Relaxed surfaces of InZr6N4 (Cmcm)

Miller indices refer to the conventional cell with roughly a = 3.4 Å, b = 11.2 Å, c = 17.5 Å. A slab's termination, or an adsorbate's site, needn't be the most stable one. Unless it was free, the lattice is the bulk crystal's, which may come from another functional.

A (130) slab (10 In, 40 N and 60 Zr atoms), relaxed in r2SCAN:
110
Lattice="7.5256 0 0 0 17.463 0 0 0 27.5507" pbc="T T F"
In 1.195 4.366 7.175
Zr 6.622 2.386 7.875
Zr 6.622 6.346 7.875
Zr 4.045 4.366 7.954
N 4.493 2.091 8.155
N 4.493 6.641 8.155
N 0.034 0.648 8.634
Zr 2.362 1.431 8.588
Zr 2.362 7.3 8.588
N 0.034 8.083 8.634
Zr 5.312 0.036 9.041
Zr 5.312 8.696 9.041
N 3.011 9.327 9.082
N 3.011 16.867 9.082
Zr 0.644 10.013 9.398
N 6.039 10.841 9.418
N 6.039 15.354 9.418
Zr 0.644 16.182 9.398
In 1.69 13.097 9.463
Zr 3.869 11.206 9.692
Zr 6.39 13.097 9.702
Zr 3.869 14.988 9.692
In 6.699 4.366 9.935
Zr 1.982 4.366 10.244
Zr 4.494 2.563 10.417
Zr 4.494 6.169 10.417
N 2.279 2.067 10.648
N 2.279 6.664 10.648
Zr 0.038 1.443 10.925
Zr 0.038 7.289 10.925
N 5.315 0.648 11.177
N 5.315 8.083 11.177
Zr 3.029 8.74 11.343
Zr 3.029 17.455 11.343
N 0.728 9.38 11.496
N 0.728 16.815 11.496
Zr 5.979 10.139 11.738
Zr 5.979 16.055 11.738
N 3.795 10.822 11.905
N 3.795 15.372 11.905
Zr 4.128 13.097 12.125
Zr 1.623 11.326 12.19
Zr 1.623 14.868 12.19
In 6.927 13.097 12.499
In 4.364 4.366 12.647
Zr 2.173 2.515 12.811
Zr 7.19 4.366 12.794
Zr 2.173 6.217 12.811
N 0.005 2.084 13.161
N 0.005 6.648 13.161
Zr 5.35 1.412 13.418
Zr 5.35 7.319 13.418
N 3.072 0.662 13.593
N 3.072 8.07 13.593
Zr 0.783 0 13.775
Zr 0.783 8.731 13.775
N 6.02 9.393 13.958
N 6.02 16.801 13.958
Zr 3.743 10.144 14.133
Zr 3.743 16.051 14.133
N 1.562 10.815 14.389
N 1.562 15.379 14.389
Zr 6.92 11.246 14.74
Zr 6.92 14.948 14.74
Zr 1.902 13.097 14.757
In 4.729 13.097 14.903
In 2.165 4.366 15.052
Zr 7.47 2.595 15.361
Zr 4.964 4.366 15.426
Zr 7.47 6.137 15.361
N 5.298 2.091 15.645
N 5.298 6.641 15.645
Zr 3.113 1.408 15.813
Zr 3.113 7.324 15.813
N 0.839 0.648 16.055
N 0.839 8.083 16.055
Zr 6.063 0.008 16.207
Zr 6.063 8.723 16.207
N 3.778 9.38 16.373
N 3.778 16.815 16.373
Zr 1.529 10.174 16.626
Zr 1.529 16.02 16.626
N 6.814 10.799 16.903
N 6.814 15.396 16.903
Zr 4.598 11.294 17.134
Zr 4.598 14.9 17.134
Zr 7.11 13.097 17.307
In 2.394 13.097 17.616
Zr 2.703 4.366 17.849
Zr 5.224 2.475 17.858
Zr 5.224 6.257 17.858
N 3.054 2.109 18.132
In 7.402 4.366 18.088
N 3.054 6.622 18.132
Zr 0.923 1.281 18.153
Zr 0.923 7.45 18.153
N 6.082 0.596 18.469
N 6.082 8.136 18.469
Zr 3.781 8.767 18.51
Zr 3.781 17.427 18.51
N 1.533 9.38 18.917
N 1.533 16.815 18.917
Zr 6.731 10.163 18.963
Zr 6.731 16.032 18.963
N 4.6 10.822 19.396
N 4.6 15.372 19.396
Zr 5.047 13.097 19.597
Zr 2.471 11.117 19.676
Zr 2.471 15.077 19.676
In 0.372 13.097 20.376

A (130) slab with In2 beyond the crystal's formula (10 In, 32 N and 48 Zr atoms), relaxed in r2SCAN:
90
Lattice="7.5256 0 0 0 17.463 0 0 0 25.0558" pbc="T T F"
In 1.204 4.366 7.185
In 3.836 13.097 7.3
Zr 6.625 2.406 7.871
Zr 6.625 6.326 7.871
Zr 4.035 4.366 7.96
N 4.485 2.117 8.185
N 4.485 6.615 8.185
N 0.026 0.677 8.648
Zr 2.367 1.473 8.618
Zr 2.367 7.259 8.618
N 0.026 8.055 8.648
Zr 5.285 0.08 9.047
Zr 5.285 8.651 9.047
N 3.027 9.265 9.133
N 3.027 16.929 9.133
Zr 0.634 9.999 9.368
In 1.609 13.097 9.442
Zr 6.29 13.097 9.448
Zr 0.634 16.195 9.368
N 6.037 10.764 9.467
N 6.037 15.43 9.467
Zr 3.853 11.21 9.666
Zr 3.853 14.984 9.666
In 6.721 4.366 9.941
Zr 1.964 4.366 10.28
Zr 4.493 2.629 10.456
Zr 4.493 6.103 10.456
N 2.293 2.096 10.702
N 2.293 6.636 10.702
Zr 0.047 1.491 10.922
Zr 0.047 7.24 10.922
N 5.311 0.638 11.14
N 5.311 8.093 11.14
Zr 3.034 0.036 11.379
Zr 3.034 8.695 11.379
N 0.717 9.393 11.415
N 0.717 16.801 11.415
Zr 5.978 10.157 11.738
Zr 5.978 16.038 11.738
N 3.8 10.826 11.862
N 3.8 15.368 11.862
Zr 1.649 11.33 12.183
Zr 1.649 14.864 12.183
Zr 4.15 13.097 12.262
In 6.944 13.097 12.259
In 4.396 4.366 12.797
Zr 7.19 4.366 12.794
Zr 2.165 2.599 12.873
Zr 2.165 6.133 12.873
N 0.014 2.095 13.194
N 0.014 6.637 13.194
Zr 5.362 1.425 13.318
Zr 5.362 7.306 13.318
N 3.097 0.662 13.641
N 3.097 8.07 13.641
Zr 0.78 8.768 13.677
Zr 0.78 17.427 13.677
N 6.029 9.37 13.916
N 6.029 16.825 13.916
Zr 3.767 10.223 14.134
Zr 3.767 15.972 14.134
N 1.522 10.827 14.354
N 1.522 15.367 14.354
Zr 6.847 11.36 14.6
Zr 6.847 14.834 14.6
Zr 1.85 13.097 14.776
In 4.619 13.097 15.115
Zr 7.487 2.479 15.39
Zr 7.487 6.253 15.39
N 5.303 2.033 15.589
In 2.205 4.366 15.614
Zr 5.05 4.366 15.608
N 5.303 6.699 15.589
Zr 3.18 1.268 15.688
Zr 3.18 7.464 15.688
N 0.788 0.534 15.923
N 0.788 8.198 15.923
Zr 6.055 8.812 16.009
Zr 6.055 17.383 16.009
N 3.788 9.408 16.408
Zr 1.447 10.204 16.438
Zr 1.447 15.99 16.438
N 3.788 16.786 16.408
N 6.855 10.848 16.871
N 6.855 15.346 16.871
Zr 7.305 13.097 17.096
Zr 4.715 11.137 17.185
Zr 4.715 15.057 17.185
In 7.504 4.366 17.755
In 2.611 13.097 17.871

A (130) slab with InN2Zr6 beyond the crystal's formula (10 In, 38 N and 60 Zr atoms), relaxed in r2SCAN:
108
Lattice="7.5256 0 0 0 17.463 0 0 0 27.5507" pbc="T T F"
In 1.214 4.328 7.14
Zr 6.612 2.409 7.875
Zr 4.032 4.364 7.941
Zr 6.651 6.273 7.865
N 4.491 6.593 8.132
N 4.483 2.101 8.165
Zr 2.347 1.467 8.588
Zr 2.357 7.229 8.567
N 0.042 8.032 8.613
N 0.009 0.682 8.653
Zr 5.281 0.065 9.049
Zr 5.283 8.575 9.012
N 2.999 9.29 9.028
N 2.97 16.894 9.062
Zr 0.829 9.893 9.363
N 5.997 15.429 9.393
Zr 0.658 16.235 9.403
In 1.664 13.032 9.495
Zr 3.857 11.172 9.671
Zr 6.355 13.336 9.684
Zr 3.801 15.026 9.694
In 6.692 4.349 9.969
Zr 1.96 4.365 10.235
Zr 4.47 2.586 10.432
Zr 4.488 6.142 10.417
N 2.263 2.089 10.663
N 2.282 6.618 10.656
Zr 0.022 1.463 10.939
Zr 0.02 7.283 10.909
N 5.311 0.661 11.181
N 5.333 8.048 11.197
Zr 3.02 0.017 11.344
Zr 3.056 8.727 11.327
N 0.736 9.376 11.499
N 0.72 16.833 11.509
Zr 5.963 16.041 11.738
Zr 5.988 10.104 11.769
N 3.821 10.805 11.913
N 3.769 15.385 11.915
Zr 4.16 13.078 12.07
Zr 1.639 11.3 12.153
Zr 1.607 14.868 12.161
In 6.946 13.069 12.473
In 4.356 4.372 12.688
Zr 2.164 2.528 12.828
Zr 7.184 4.37 12.816
Zr 2.157 6.225 12.814
N 7.524 2.088 13.181
N 7.522 6.641 13.178
Zr 5.346 1.417 13.425
Zr 5.347 7.317 13.407
N 3.067 0.659 13.594
N 3.074 8.074 13.604
Zr 0.783 0 13.775
Zr 0.783 8.731 13.775
N 6.019 9.389 13.947
N 6.026 16.804 13.957
Zr 3.746 10.146 14.143
Zr 3.747 16.046 14.126
N 1.571 10.822 14.373
N 1.568 15.375 14.369
Zr 6.936 11.238 14.736
Zr 1.908 13.093 14.735
Zr 6.929 14.935 14.723
In 4.737 13.091 14.863
In 2.146 4.394 15.078
Zr 7.485 2.595 15.39
Zr 7.453 6.163 15.398
Zr 4.932 4.385 15.481
N 5.324 2.077 15.636
N 5.272 6.658 15.638
Zr 3.13 1.422 15.812
Zr 3.105 7.359 15.781
N 0.847 0.63 16.041
N 0.831 8.087 16.052
Zr 6.037 8.736 16.224
Zr 6.073 17.446 16.207
N 3.759 9.415 16.354
N 3.781 16.802 16.369
Zr 1.547 10.18 16.641
Zr 1.545 16 16.612
N 6.81 10.845 16.895
N 6.83 15.374 16.888
Zr 4.604 11.321 17.134
Zr 4.623 14.877 17.119
Zr 7.132 13.098 17.316
In 2.401 13.114 17.582
Zr 5.292 2.437 17.856
Zr 2.738 4.127 17.867
Zr 5.236 6.291 17.88
Zr 0.909 1.228 18.147
In 7.428 4.431 18.056
N 3.095 2.034 18.157
Zr 0.738 7.57 18.187
N 6.122 0.569 18.489
N 6.093 8.173 18.522
Zr 3.81 8.888 18.539
Zr 3.812 17.398 18.502
N 1.525 9.431 18.938
N 1.558 16.781 18.898
Zr 6.736 10.233 18.984
Zr 6.746 15.996 18.963
N 4.602 10.87 19.419
N 4.609 15.362 19.385
Zr 5.061 13.099 19.61
Zr 2.442 11.19 19.685
Zr 2.481 15.054 19.676
In 0.353 13.135 20.41

A (130) slab with InN2Zr4 beyond the crystal's formula (10 In, 38 N and 58 Zr atoms), relaxed in r2SCAN:
106
Lattice="7.5256 0 0 0 17.463 0 0 0 27.5507" pbc="T T F"
In 1.178 4.352 7.227
Zr 6.663 2.278 7.873
Zr 4.023 4.217 7.897
N 4.507 2.045 8.118
Zr 2.389 1.398 8.611
Zr 2.103 7.424 8.615
N 0.085 0.599 8.656
N 0.109 8.21 8.799
Zr 5.516 8.693 9.035
Zr 5.315 0 9.054
N 3.007 9.336 9.082
N 3.034 16.843 9.119
In 6.659 4.727 9.433
N 6.029 10.803 9.428
N 6.054 15.338 9.441
Zr 0.67 16.142 9.428
Zr 0.69 10.139 9.492
In 1.693 13.109 9.466
Zr 3.875 11.211 9.706
Zr 6.39 13.116 9.715
Zr 3.881 14.96 9.74
Zr 1.939 4.328 10.223
Zr 4.588 2.608 10.368
Zr 4.37 6.198 10.423
N 2.323 2.052 10.648
N 2.199 6.674 10.622
Zr 0.047 1.42 10.912
Zr 0.047 7.36 10.932
N 5.325 8.073 11.139
N 5.321 0.636 11.169
Zr 3.048 8.761 11.332
Zr 3.046 17.451 11.362
N 0.748 16.796 11.509
N 0.752 9.424 11.565
Zr 5.986 10.155 11.742
Zr 5.991 16.043 11.769
N 3.814 10.843 11.943
N 3.801 15.37 11.943
Zr 1.653 11.35 12.244
Zr 4.15 13.099 12.176
Zr 1.634 14.844 12.25
In 6.937 13.088 12.514
In 4.344 4.384 12.601
Zr 7.159 4.357 12.604
Zr 2.171 2.52 12.792
Zr 2.152 6.23 12.79
N 0.006 2.086 13.128
N 7.497 6.635 13.133
Zr 5.351 1.42 13.39
Zr 5.333 7.336 13.373
N 3.072 0.663 13.59
N 3.055 8.077 13.586
Zr 0.783 0 13.775
Zr 0.783 8.731 13.775
N 6.038 9.386 13.965
N 6.021 16.8 13.96
Zr 3.76 10.127 14.178
Zr 3.742 16.043 14.161
N 1.596 10.828 14.418
N 1.561 15.377 14.423
Zr 6.941 11.233 14.76
Zr 6.922 14.943 14.759
Zr 1.933 13.106 14.947
In 4.749 13.079 14.949
In 2.156 4.375 15.036
Zr 7.458 2.619 15.3
Zr 7.439 6.113 15.306
Zr 4.942 4.364 15.375
N 5.292 2.093 15.608
N 5.279 6.62 15.608
Zr 3.102 1.42 15.781
Zr 3.107 7.308 15.808
N 0.819 0.667 16.041
N 0.815 8.039 15.986
Zr 6.046 0.012 16.188
Zr 6.044 8.702 16.219
N 3.768 9.39 16.412
N 3.772 16.827 16.382
Zr 1.52 10.103 16.619
Zr 1.52 16.043 16.638
N 6.894 10.789 16.928
N 6.769 15.411 16.903
Zr 4.723 11.265 17.128
Zr 4.504 14.855 17.182
Zr 7.153 13.135 17.328
Zr 5.211 2.503 17.811
Zr 2.703 4.347 17.835
Zr 5.218 6.252 17.845
Zr 0.897 1.321 18.122
N 3.039 2.125 18.11
In 7.399 4.354 18.085
N 3.064 6.66 18.122
Zr 0.877 7.324 18.059
In 2.434 12.736 18.118
N 6.058 0.62 18.432
Zr 3.777 0 18.497
N 6.086 8.127 18.468
Zr 3.577 8.77 18.515
N 1.458 9.253 18.752
Zr 6.989 10.039 18.935
Zr 6.704 16.065 18.94
N 1.482 16.864 18.895
N 4.585 15.418 19.433
Zr 5.069 13.246 19.654
Zr 2.43 15.185 19.678
In 0.389 13.111 20.323

A (130) slab with In2 beyond the crystal's formula (10 In, 32 N and 48 Zr atoms), relaxed in r2SCAN:
90
Lattice="7.5256 0 0 0 17.463 0 0 0 30.0456" pbc="T T F"
In 1.664 4.366 7.596
In 6.568 4.366 9.557
Zr 4.375 2.456 10.382
Zr 4.375 6.275 10.382
Zr 1.784 4.366 10.494
N 2.263 2.077 10.719
N 2.263 6.655 10.719
N 5.299 0.694 11.131
Zr 0.117 1.456 11.103
Zr 0.117 7.276 11.103
N 5.299 8.038 11.131
Zr 3.055 0.059 11.544
Zr 3.055 8.673 11.544
N 0.77 9.312 11.619
N 0.77 16.883 11.619
Zr 5.917 9.995 11.864
N 3.775 10.822 11.882
In 6.952 13.097 11.879
N 3.775 15.373 11.882
Zr 5.917 16.199 11.864
Zr 4.123 13.097 12.043
Zr 1.616 11.234 12.189
Zr 1.616 14.961 12.189
In 4.448 4.366 12.492
Zr 7.234 4.366 12.742
Zr 2.233 2.594 12.961
Zr 2.233 6.137 12.961
N 0.037 2.083 13.183
N 0.037 6.648 13.183
Zr 5.331 1.495 13.431
Zr 5.331 7.236 13.431
N 3.072 0.641 13.633
N 3.072 8.09 13.633
Zr 0.787 0.028 13.878
Zr 0.787 8.704 13.878
N 6.013 9.389 13.91
N 6.013 16.805 13.91
Zr 3.74 10.16 14.213
Zr 3.74 16.034 14.213
N 1.541 10.82 14.354
N 1.541 15.374 14.354
Zr 6.911 11.34 14.687
Zr 1.899 13.097 14.725
Zr 6.911 14.855 14.687
In 4.69 13.097 14.804
In 2.155 4.366 15.242
Zr 4.946 4.366 15.321
Zr 7.46 2.608 15.358
Zr 7.46 6.123 15.358
N 5.305 2.089 15.691
N 5.305 6.643 15.691
Zr 3.105 1.429 15.833
Zr 3.105 7.303 15.833
N 0.833 0.658 16.135
N 0.833 8.074 16.135
Zr 6.058 8.759 16.167
Zr 6.058 17.435 16.167
N 3.774 9.373 16.413
N 3.774 16.822 16.413
Zr 1.514 10.227 16.615
Zr 1.514 15.968 16.615
N 6.808 10.815 16.862
N 6.808 15.38 16.862
Zr 4.613 11.326 17.085
Zr 4.613 14.869 17.085
Zr 7.137 13.097 17.303
In 2.397 13.097 17.553
Zr 5.23 2.502 17.857
Zr 5.23 6.229 17.857
Zr 2.722 4.366 18.002
Zr 0.929 1.264 18.182
N 3.071 2.09 18.164
In 7.418 4.366 18.167
N 3.071 6.641 18.164
Zr 0.929 7.468 18.182
N 6.076 0.58 18.427
N 6.076 8.151 18.427
Zr 3.79 8.79 18.501
Zr 3.79 17.404 18.501
N 1.546 9.425 18.915
Zr 6.728 10.187 18.943
Zr 6.728 16.007 18.943
N 1.546 16.769 18.915
N 4.583 10.808 19.327
N 4.583 15.386 19.327
Zr 5.061 13.097 19.551
Zr 2.47 11.188 19.664
Zr 2.47 15.007 19.664
In 0.278 13.097 20.489
In 5.181 13.097 22.449

A (130) slab with InN4Zr4 beyond the crystal's formula (10 In, 40 N and 58 Zr atoms), relaxed in r2SCAN:
108
Lattice="7.5256 0 0 0 17.463 0 0 0 27.5507" pbc="T T F"
In 1.16 4.385 7.31
Zr 6.612 2.309 7.859
Zr 4.053 4.588 7.906
N 4.504 2.078 8.145
N 4.324 6.675 8.338
Zr 2.41 1.451 8.592
N 0.053 0.629 8.651
Zr 2.199 7.321 8.65
N 0.047 8.153 8.809
Zr 5.447 8.477 8.973
Zr 5.31 0.006 9.062
N 2.98 9.307 9.124
N 3.027 16.876 9.095
N 6.039 10.768 9.415
N 6.047 15.349 9.418
Zr 0.664 16.175 9.413
Zr 0.638 10.074 9.461
In 1.707 13.083 9.465
In 6.729 4.552 9.641
Zr 3.901 11.157 9.665
Zr 6.385 13.148 9.69
Zr 3.861 14.981 9.711
Zr 1.966 4.332 10.308
Zr 4.575 2.64 10.361
Zr 4.413 6.132 10.475
N 2.327 2.075 10.645
N 2.23 6.651 10.673
Zr 0.041 1.454 10.914
Zr 0.065 7.332 10.956
N 5.338 8.042 11.123
N 5.318 0.669 11.172
Zr 3.038 0.004 11.346
Zr 3.052 8.734 11.334
N 0.751 9.405 11.535
N 0.742 16.817 11.498
Zr 5.969 10.117 11.704
Zr 5.985 16.059 11.751
N 3.804 10.825 11.895
N 3.794 15.379 11.922
Zr 4.137 13.097 12.109
Zr 1.647 11.337 12.217
Zr 1.626 14.853 12.215
In 6.932 13.092 12.48
In 4.342 4.345 12.681
Zr 7.162 4.366 12.665
Zr 2.165 2.51 12.815
Zr 2.166 6.231 12.84
N 7.522 2.092 13.147
N 7.507 6.621 13.161
Zr 5.35 1.413 13.404
Zr 5.336 7.327 13.402
N 3.074 0.658 13.592
N 3.057 8.077 13.603
Zr 0.783 0 13.775
Zr 0.783 8.731 13.775
N 6.036 9.386 13.947
N 6.019 16.805 13.959
Zr 3.757 10.136 14.149
Zr 3.742 16.05 14.147
N 1.585 10.842 14.39
N 1.571 15.371 14.403
Zr 6.926 11.232 14.711
Zr 6.928 14.953 14.735
Zr 1.931 13.097 14.886
In 4.751 13.118 14.869
In 2.161 4.371 15.071
Zr 7.467 2.61 15.336
Zr 7.445 6.126 15.333
Zr 4.955 4.366 15.442
N 5.298 2.084 15.629
N 5.288 6.638 15.655
Zr 3.107 1.404 15.8
Zr 3.124 7.346 15.846
N 0.816 8.058 16.016
N 0.825 0.646 16.053
Zr 6.04 8.729 16.217
Zr 6.055 17.459 16.205
N 3.754 9.421 16.427
N 3.775 16.794 16.379
Zr 1.502 10.131 16.595
Zr 1.526 16.009 16.637
N 6.863 10.812 16.878
N 6.766 15.388 16.906
Zr 4.68 11.331 17.076
Zr 7.127 13.131 17.243
Zr 4.517 14.823 17.19
Zr 5.231 2.482 17.84
Zr 2.707 4.315 17.861
Zr 5.192 6.306 17.886
In 2.363 12.911 17.91
Zr 0.903 1.288 18.138
N 3.046 2.114 18.132
In 7.385 4.38 18.086
N 3.053 6.695 18.136
Zr 0.929 7.389 18.09
N 6.112 8.156 18.426
N 6.065 0.587 18.456
Zr 3.783 17.457 18.489
Zr 3.646 8.986 18.578
N 1.52 9.31 18.742
Zr 6.893 10.142 18.9
N 1.514 16.834 18.9
Zr 6.683 16.012 18.958
N 4.768 10.788 19.213
N 4.588 15.385 19.406
Zr 5.04 12.875 19.645
Zr 2.481 15.154 19.691
In 0.407 13.078 20.24

A (130) slab with In3N2Zr6 beyond the crystal's formula (12 In, 38 N and 60 Zr atoms), relaxed in r2SCAN:
110
Lattice="7.5256 0 0 0 17.463 0 0 0 27.5507" pbc="T T F"
In 1.22 4.338 7.135
In 4.095 12.962 7.429
Zr 6.612 2.444 7.873
Zr 4.02 4.367 7.944
Zr 6.646 6.259 7.862
N 4.482 2.138 8.174
N 4.484 6.573 8.155
Zr 2.345 1.504 8.594
Zr 2.344 7.195 8.582
N 0.044 8.013 8.619
N 0.018 0.719 8.663
Zr 5.287 0.115 9.046
Zr 5.279 8.552 9.003
N 2.977 9.22 9.06
N 2.974 16.948 9.059
Zr 0.836 9.87 9.353
Zr 0.674 16.285 9.395
In 1.645 13.031 9.484
N 6.047 15.519 9.477
Zr 6.321 13.393 9.56
Zr 3.819 15.073 9.635
Zr 3.843 11.092 9.684
In 6.684 4.358 9.985
Zr 1.943 4.361 10.258
Zr 4.47 6.124 10.442
Zr 4.461 2.605 10.452
N 2.259 2.108 10.683
N 2.27 6.602 10.683
Zr 0.02 1.478 10.948
Zr 0.017 7.272 10.914
N 5.316 0.677 11.191
N 5.331 8.024 11.193
Zr 3.029 0.037 11.348
Zr 3.046 8.702 11.347
N 0.735 9.365 11.493
N 0.722 16.845 11.504
Zr 5.952 16.063 11.739
Zr 6.001 10.075 11.761
N 3.825 10.799 11.919
N 3.783 15.392 11.888
Zr 4.136 13.079 12.022
Zr 1.636 11.303 12.137
Zr 1.626 14.878 12.141
In 6.935 13.081 12.39
In 4.348 4.367 12.734
Zr 7.167 4.368 12.83
Zr 2.144 6.207 12.85
Zr 2.153 2.536 12.853
N 7.519 2.098 13.199
N 7.513 6.633 13.189
Zr 5.345 1.418 13.428
Zr 5.346 7.317 13.415
N 3.06 0.661 13.597
N 3.074 8.071 13.616
Zr 0.783 0 13.775
Zr 0.783 8.731 13.775
N 6.019 9.392 13.935
N 6.033 16.802 13.953
Zr 3.747 10.146 14.135
Zr 3.747 16.045 14.123
N 1.58 10.83 14.361
N 1.574 15.365 14.351
Zr 6.949 11.256 14.701
Zr 1.925 13.095 14.721
Zr 6.94 14.927 14.698
In 4.744 13.096 14.817
In 2.158 4.382 15.16
Zr 7.467 2.585 15.409
Zr 7.456 6.16 15.414
Zr 4.956 4.384 15.529
N 5.268 6.664 15.632
N 5.31 2.071 15.662
Zr 3.14 1.4 15.812
Zr 3.091 7.388 15.789
N 0.845 0.618 16.047
N 0.832 8.098 16.058
Zr 6.047 8.761 16.204
Zr 6.063 17.426 16.203
N 3.761 9.439 16.357
N 3.776 16.786 16.359
Zr 1.55 10.191 16.636
Zr 1.547 15.985 16.602
N 6.823 10.861 16.867
N 6.833 15.355 16.867
Zr 4.623 11.339 17.109
Zr 4.632 14.858 17.098
Zr 7.15 13.102 17.292
In 2.408 13.105 17.566
Zr 5.274 2.39 17.916
Zr 5.249 6.371 17.867
Zr 2.772 4.07 17.991
N 3.045 1.944 18.074
In 7.447 4.432 18.066
Zr 0.893 1.178 18.156
Zr 0.731 7.593 18.198
N 6.119 0.515 18.492
N 6.115 8.243 18.49
Zr 3.813 8.911 18.548
Zr 3.806 17.348 18.504
N 1.523 9.45 18.932
N 1.549 16.744 18.888
Zr 6.749 10.268 18.968
Zr 6.748 15.959 18.957
N 4.609 10.89 19.396
N 4.61 15.325 19.377
Zr 5.072 13.096 19.606
Zr 2.446 11.204 19.688
Zr 2.481 15.019 19.678
In 4.997 4.501 20.122
In 0.347 13.125 20.416

A (130) slab with InZr4 beyond the crystal's formula (10 In, 36 N and 58 Zr atoms), relaxed in r2SCAN:
104
Lattice="7.5256 0 0 0 17.463 0 0 0 27.5507" pbc="T T F"
In 1.314 4.467 7.063
Zr 4.024 4.239 7.869
N 4.592 2.162 8.232
Zr 6.759 2.656 8.283
In 6.727 5.724 8.517
Zr 2.354 1.462 8.642
Zr 2.241 7.303 8.644
N 0.068 0.729 8.71
N 3.075 9.285 9.049
Zr 5.359 0.131 9.05
Zr 5.358 8.636 9.087
N 3.043 16.905 9.111
N 6.037 10.785 9.397
N 6.063 15.394 9.404
Zr 0.646 16.206 9.403
Zr 0.688 10.144 9.496
In 1.711 13.126 9.46
Zr 3.88 11.196 9.678
Zr 6.392 13.093 9.687
Zr 3.908 15.024 9.677
Zr 1.777 4.341 10.206
Zr 4.446 6.055 10.36
Zr 4.519 2.663 10.462
N 2.312 2.089 10.689
N 2.241 6.622 10.658
Zr 0.06 1.378 10.989
Zr 0.023 7.356 10.992
N 5.318 0.67 11.191
N 5.294 8.038 11.202
Zr 3.041 8.709 11.32
Zr 3.066 0.019 11.358
N 0.776 16.778 11.514
N 0.75 9.398 11.573
Zr 5.999 10.145 11.721
Zr 5.99 16.056 11.738
N 3.808 10.815 11.918
N 3.798 15.374 11.893
Zr 4.158 13.093 12.101
Zr 1.657 11.346 12.188
Zr 1.643 14.857 12.219
In 6.947 13.095 12.474
Zr 7.144 4.355 12.622
In 4.34 4.397 12.694
Zr 2.165 2.527 12.827
Zr 2.13 6.201 12.804
N 7.506 2.103 13.17
N 7.491 6.644 13.161
Zr 5.33 1.417 13.413
Zr 5.335 7.336 13.378
N 3.063 0.663 13.596
N 3.057 8.064 13.582
Zr 0.783 0 13.775
Zr 0.783 8.731 13.775
N 6.036 9.399 13.969
N 6.029 16.8 13.955
Zr 3.762 16.046 14.138
Zr 3.757 10.127 14.173
N 1.601 10.819 14.389
N 1.587 15.36 14.381
Zr 6.962 11.262 14.747
Zr 6.928 14.936 14.723
Zr 1.949 13.108 14.928
In 4.753 13.066 14.857
In 2.145 4.368 15.076
Zr 7.449 2.606 15.332
Zr 4.934 4.37 15.449
Zr 7.436 6.117 15.363
N 5.285 6.648 15.633
N 5.294 2.089 15.658
Zr 3.103 1.407 15.813
Zr 3.093 7.318 15.829
N 0.791 0.685 16.037
N 0.817 8.065 15.978
Zr 6.051 8.754 16.231
Zr 6.027 17.444 16.193
N 3.799 9.425 16.348
N 3.774 16.793 16.36
Zr 1.544 10.107 16.559
Zr 1.507 16.085 16.562
N 6.851 10.841 16.893
N 6.781 15.374 16.862
Zr 4.573 14.8 17.088
Zr 4.646 11.408 17.191
Zr 7.315 13.122 17.344
Zr 5.185 2.439 17.874
Zr 2.701 4.37 17.864
Zr 5.213 6.267 17.872
Zr 0.921 1.257 18.147
N 3.029 2.069 18.147
In 7.381 4.337 18.09
Zr 0.879 7.319 18.055
N 3.056 6.678 18.154
N 6.05 0.558 18.44
N 6.017 8.178 18.502
Zr 3.735 8.827 18.464
Zr 3.733 17.332 18.5
N 1.499 16.734 18.841
Zr 6.851 10.16 18.907
Zr 6.739 16.001 18.909
In 2.365 11.739 19.033
Zr 2.333 14.807 19.268
N 4.501 15.301 19.319
Zr 5.069 13.224 19.682
In 0.253 12.996 20.488
